Relaxed point defects in ZrSn4O10 (P-1)

Each is one defect in a periodic cell, named by the atoms that it adds and removes. Nearby atoms may have rearranged, and its site needn't be the most stable one. Unless it was free, the lattice is the bulk crystal's, which may come from another functional.

Sb in place of one Sn atom (O80SbSn31Zr8, charge +1), relaxed in HSE06:
120
Lattice="-9.5645 -5.7415 0.0347 -9.5736 5.7835 -0.0057 0.0093 -2.5994 -13.3341" pbc="T T T"
Sn -7.155 -5.462 -13.301
Sn -4.772 -2.584 -13.322
Sn -7.173 0.29 -13.324
O -10.48 1.594 -12.576
O -10.948 -7.151 -12.505
O -15.292 -4.223 -12.505
O -10.501 -4.238 -12.508
O -5.708 -4.24 -12.512
O -6.211 -1.357 -12.499
O -15.783 -1.341 -12.492
O -10.984 -1.326 -12.496
O -12.831 -5.592 -11.465
O -8.068 -5.589 -11.461
O -18.215 -2.65 -11.546
O -13.404 -2.684 -11.478
O -8.62 -2.689 -11.483
O -3.821 -2.698 -11.488
O -12.83 0.207 -11.475
O -8.08 0.185 -11.477
Sn -11.958 -1.478 -10.651
Sn -7.169 -1.488 -10.652
Sn -2.381 -1.502 -10.652
Zr -14.344 -4.359 -10.633
Zr -9.561 -4.352 -10.629
Zr -4.771 -4.365 -10.636
Sn -16.728 -1.457 -10.643
Zr -9.566 1.386 -10.629
O -10.495 -6.045 -9.813
O -15.858 -3.137 -9.831
O -11.053 -3.134 -9.816
O -6.268 -3.148 -9.821
O -15.275 -0.267 -9.819
O -10.5 -0.272 -9.828
O -5.714 -0.29 -9.832
O -11.047 2.624 -9.837
O -13.413 -4.486 -8.769
O -8.626 -4.501 -8.77
O -17.714 -1.607 -8.82
O -12.912 -1.601 -8.806
O -8.134 -1.614 -8.812
O -3.342 -1.625 -8.813
O -13.408 1.279 -8.782
O -8.631 1.267 -8.796
Sn -9.566 -6.153 -7.961
Sn -11.974 -3.251 -7.962
Sn -7.186 -3.26 -7.968
Sn -14.346 -0.376 -7.97
Sn -9.569 -0.393 -7.974
Sn -4.783 -0.399 -7.984
Sn -11.974 2.514 -7.974
Sn -7.185 2.506 -7.991
O -11.021 -4.92 -7.16
O -6.234 -4.929 -7.172
O -15.288 -2.027 -7.159
O -10.507 -2.04 -7.161
O -5.721 -2.047 -7.168
O -11.02 0.843 -7.182
O -6.239 0.835 -7.191
O -10.51 3.726 -7.177
O -8.618 -6.285 -6.129
O -12.889 -3.394 -6.114
O -8.109 -3.403 -6.124
O -13.407 -0.511 -6.137
O -8.623 -0.52 -6.145
O -3.841 -0.532 -6.146
O -12.894 2.37 -6.133
O -8.107 2.362 -6.146
Sn -11.942 -5.064 -5.315
Sn -7.154 -5.073 -5.331
Sn -14.345 -2.159 -5.321
Sn -9.561 -2.167 -5.333
Sn -4.782 -2.183 -5.335
Sn -11.942 0.701 -5.337
Sn -7.156 0.691 -5.344
Sn -9.563 3.594 -5.345
O -10.497 -3.828 -4.507
O -5.72 -3.837 -4.524
O -6.215 -0.957 -4.499
O -1.417 -0.954 -4.486
O -15.786 -0.933 -4.492
O -10.995 -0.947 -4.495
O -10.502 1.941 -4.536
O -5.716 1.927 -4.537
O -8.08 -5.182 -3.467
O -13.414 -2.269 -3.473
O -8.628 -2.285 -3.48
O -3.854 -2.292 -3.485
O -12.862 0.589 -3.485
O -8.075 0.576 -3.489
O -3.272 0.577 -3.475
O -8.634 3.487 -3.494
Zr -9.557 -3.94 -2.674
Sn -16.747 -1.057 -2.654
Sn -11.96 -1.07 -2.655
Sn -7.17 -1.081 -2.654
Sn -2.4 -1.103 -2.661
Zr -14.359 1.804 -2.67
Zr -9.567 1.794 -2.676
Zr -4.786 1.799 -2.673
O -6.301 -2.768 -1.832
O -11.047 -2.743 -1.828
O -15.308 0.139 -1.815
O -10.509 0.13 -1.824
O -5.724 0.124 -1.826
O -0.913 0.091 -1.761
O -11.059 3.03 -1.845
O -6.298 3.032 -1.841
O -12.917 -1.201 -0.807
O -8.148 -1.236 -0.81
O -3.344 -1.216 -0.811
O -13.421 1.682 -0.794
O -8.627 1.678 -0.797
O -3.837 1.665 -0.802
O -8.183 4.59 -0.802
O -8.649 -4.157 -0.728
Sn -11.956 -2.849 0.019
Sn -14.355 0.026 0.017
Sn -9.569 0.02 0.014
Sn -11.972 2.903 -0.005
Sb -9.575 5.78 -0.005

Sb in place of one Sn atom (O80SbSn31Zr8, charge -1), loosely relaxed in HSE06:
120
Lattice="-9.5645 -5.7415 0.0347 -9.5736 5.7835 -0.0057 0.0093 -2.5994 -13.3341" pbc="T T T"
Sn -11.986 -5.435 -13.293
Sn -14.36 -2.57 -13.308
Sn -11.967 0.281 -13.322
O -15.287 -4.227 -12.498
O -10.509 -4.223 -12.512
O -5.707 -4.25 -12.512
O -11.023 -1.393 -12.507
O -6.204 -1.381 -12.509
O -15.803 -1.346 -12.493
O -11.069 -7.035 -12.425
O -10.546 1.41 -12.441
O -8.079 -5.6 -11.469
O -13.424 -2.677 -11.467
O -8.625 -2.707 -11.474
O -3.853 -2.702 -11.485
O -12.896 0.153 -11.47
O -8.062 0.152 -11.492
O -12.902 -5.544 -11.425
O -18.15 -2.73 -11.289
Zr -9.577 -4.384 -10.65
Sn -7.177 -1.496 -10.659
Zr -9.574 1.386 -10.661
Zr -4.764 -4.371 -10.638
Zr -14.37 -4.341 -10.616
Sn -16.736 -1.464 -10.617
Sn -11.956 -1.488 -10.649
Sn -2.415 -1.479 -10.648
O -10.509 -6.041 -9.78
O -11.063 -3.154 -9.818
O -6.264 -3.151 -9.822
O -15.806 -3.103 -9.761
O -15.296 -0.258 -9.809
O -10.514 -0.309 -9.797
O -5.736 -0.29 -9.821
O -11.087 2.624 -9.833
O -13.414 -4.497 -8.755
O -8.627 -4.497 -8.782
O -17.673 -1.565 -8.75
O -12.926 -1.617 -8.803
O -8.128 -1.624 -8.807
O -3.368 -1.633 -8.81
O -8.634 1.248 -8.764
O -13.42 1.264 -8.774
Sn -9.559 -6.15 -7.956
Sn -11.973 -3.259 -7.968
Sn -7.188 -3.27 -7.978
Sn -14.361 -0.391 -7.973
Sn -9.569 -0.397 -7.979
Sn -4.797 -0.402 -7.987
Sn -11.973 2.503 -7.987
Sn -7.205 2.496 -7.985
O -11.018 -4.924 -7.169
O -6.237 -4.938 -7.168
O -5.727 -2.056 -7.167
O -10.508 -2.044 -7.165
O -11.027 0.839 -7.174
O -6.243 0.83 -7.184
O -10.506 3.715 -7.192
O -15.291 -2.036 -7.146
O -3.842 -0.534 -6.165
O -8.628 -6.284 -6.12
O -12.892 -3.4 -6.129
O -8.107 -3.409 -6.139
O -13.407 -0.514 -6.144
O -8.625 -0.525 -6.147
O -12.896 2.369 -6.144
O -8.115 2.354 -6.143
Sn -9.573 3.581 -5.357
Sn -11.93 -5.066 -5.328
Sn -7.16 -5.073 -5.324
Sn -14.337 -2.167 -5.325
Sn -9.564 -2.172 -5.333
Sn -4.773 -2.179 -5.339
Sn -11.946 0.701 -5.335
Sn -7.16 0.689 -5.344
O -10.501 -3.817 -4.552
O -1.455 -1 -4.557
O -5.718 1.925 -4.558
O -5.713 -3.834 -4.535
O -6.207 -0.953 -4.51
O -15.767 -0.938 -4.504
O -11.006 -0.945 -4.505
O -10.506 1.928 -4.533
O -8.054 -5.199 -3.485
O -13.4 -2.278 -3.492
O -8.62 -2.264 -3.514
O -3.835 -2.308 -3.505
O -3.317 0.54 -3.544
O -12.868 0.583 -3.489
O -8.072 0.584 -3.496
O -8.625 3.468 -3.533
Zr -9.565 -3.96 -2.655
Sn -16.72 -1.089 -2.666
Sn -11.958 -1.075 -2.654
Sn -7.178 -1.082 -2.665
Sn -2.394 -1.104 -2.692
Zr -14.364 1.807 -2.671
Zr -9.559 1.811 -2.665
Zr -4.765 1.772 -2.696
O -0.972 0.145 -1.99
O -6.232 2.977 -1.886
O -11.078 -2.728 -1.823
O -6.226 -2.712 -1.84
O -15.284 0.137 -1.829
O -10.507 0.133 -1.839
O -5.71 0.109 -1.847
O -11.061 3.024 -1.847
O -8.574 -3.954 -0.902
O -8.074 4.461 -0.891
O -12.932 -1.189 -0.804
O -8.102 -1.169 -0.803
O -3.334 -1.226 -0.82
O -13.426 1.68 -0.796
O -8.627 1.654 -0.802
O -3.851 1.658 -0.813
Sn -7.162 -2.847 0.011
Sn -9.571 0.015 0.01
Sn -4.776 -0.001 -0.005
Sn -7.151 2.865 -0.02
Sb -9.567 5.781 -0.006

Sb in place of one Sn atom (O80SbSn31Zr8, atomic moments summing to 0.9 μB), loosely relaxed in HSE06:
120
Lattice="-9.5645 -5.7415 0.0347 -9.5736 5.7835 -0.0057 0.0093 -2.5994 -13.3341" pbc="T T T"
Sn -11.965 -5.439 -13.304
Sn -14.349 -2.569 -13.311
O -11 -7.098 -12.469
O -15.288 -4.221 -12.499
O -10.502 -4.23 -12.508
O -5.708 -4.243 -12.511
O -10.999 -1.355 -12.498
O -6.205 -1.366 -12.501
O -15.791 -1.341 -12.491
O -10.51 1.515 -12.511
O -8.073 -5.594 -11.465
O -13.41 -2.68 -11.471
O -8.619 -2.695 -11.478
O -3.834 -2.7 -11.485
O -12.862 0.181 -11.469
O -8.071 0.172 -11.481
O -12.86 -5.569 -11.446
O -18.187 -2.681 -11.438
Sn -7.17 -1.489 -10.654
Zr -9.565 -4.363 -10.636
Zr -4.769 -4.367 -10.638
Zr -14.352 -4.349 -10.625
Sn -16.73 -1.461 -10.63
Sn -11.955 -1.481 -10.648
Sn -2.396 -1.49 -10.65
Zr -9.569 1.387 -10.643
O -10.499 -6.041 -9.798
O -15.831 -3.122 -9.797
O -11.054 -3.141 -9.815
O -6.264 -3.147 -9.82
O -15.285 -0.261 -9.812
O -10.507 -0.287 -9.812
O -5.722 -0.288 -9.825
O -11.061 2.626 -9.833
O -13.411 -4.489 -8.761
O -8.624 -4.498 -8.774
O -17.696 -1.588 -8.787
O -12.919 -1.607 -8.803
O -8.129 -1.617 -8.809
O -3.35 -1.628 -8.809
O -13.412 1.273 -8.778
O -8.63 1.261 -8.78
Sn -9.562 -6.15 -7.958
Sn -11.971 -3.252 -7.964
Sn -7.185 -3.263 -7.971
Sn -14.353 -0.381 -7.971
Sn -9.568 -0.393 -7.977
Sn -4.787 -0.399 -7.985
Sn -11.972 2.51 -7.979
Sn -7.192 2.502 -7.987
O -11.018 -4.92 -7.163
O -6.233 -4.931 -7.168
O -15.289 -2.029 -7.151
O -10.506 -2.04 -7.161
O -5.722 -2.049 -7.166
O -11.021 0.843 -7.175
O -6.238 0.834 -7.184
O -10.507 3.723 -7.182
O -3.84 -0.53 -6.154
O -8.621 -6.283 -6.124
O -12.89 -3.394 -6.121
O -8.106 -3.404 -6.13
O -13.405 -0.511 -6.14
O -8.622 -0.52 -6.145
O -12.895 2.371 -6.137
O -8.11 2.359 -6.143
Sn -11.935 -5.062 -5.32
Sn -7.156 -5.07 -5.326
Sn -14.341 -2.16 -5.32
Sn -9.56 -2.167 -5.33
Sn -4.776 -2.179 -5.334
Sn -11.943 0.703 -5.334
Sn -7.157 0.692 -5.341
Sn -9.566 3.59 -5.348
O -10.498 -3.82 -4.527
O -5.716 -3.833 -4.527
O -6.21 -0.953 -4.503
O -1.432 -0.971 -4.517
O -15.777 -0.932 -4.495
O -10.998 -0.943 -4.497
O -10.503 1.938 -4.532
O -5.717 1.929 -4.545
O -8.068 -5.187 -3.474
O -13.406 -2.272 -3.48
O -8.622 -2.273 -3.494
O -3.842 -2.298 -3.493
O -12.864 0.587 -3.486
O -8.074 0.581 -3.491
O -3.294 0.563 -3.507
O -8.629 3.481 -3.509
Zr -9.559 -3.947 -2.663
Sn -16.732 -1.069 -2.656
Sn -11.959 -1.07 -2.652
Sn -7.172 -1.079 -2.657
Sn -2.397 -1.099 -2.674
Zr -14.358 1.808 -2.667
Zr -9.563 1.803 -2.669
Zr -4.777 1.789 -2.68
O -0.939 0.119 -1.863
O -6.268 3.01 -1.859
O -11.058 -2.733 -1.825
O -6.264 -2.74 -1.836
O -15.296 0.141 -1.819
O -10.508 0.134 -1.828
O -5.718 0.12 -1.835
O -11.056 3.032 -1.842
O -8.616 -4.074 -0.797
O -12.923 -1.193 -0.805
O -8.13 -1.205 -0.807
O -3.337 -1.218 -0.813
O -13.42 1.683 -0.794
O -8.626 1.67 -0.798
O -3.841 1.663 -0.806
O -8.131 4.536 -0.838
Sn -7.163 -2.854 0.021
Sn -9.569 0.02 0.014
Sn -4.779 0.009 0.006
Sn -11.973 2.894 0.006
Sn -7.165 2.88 -0.001
Sb -9.574 5.781 -0.006
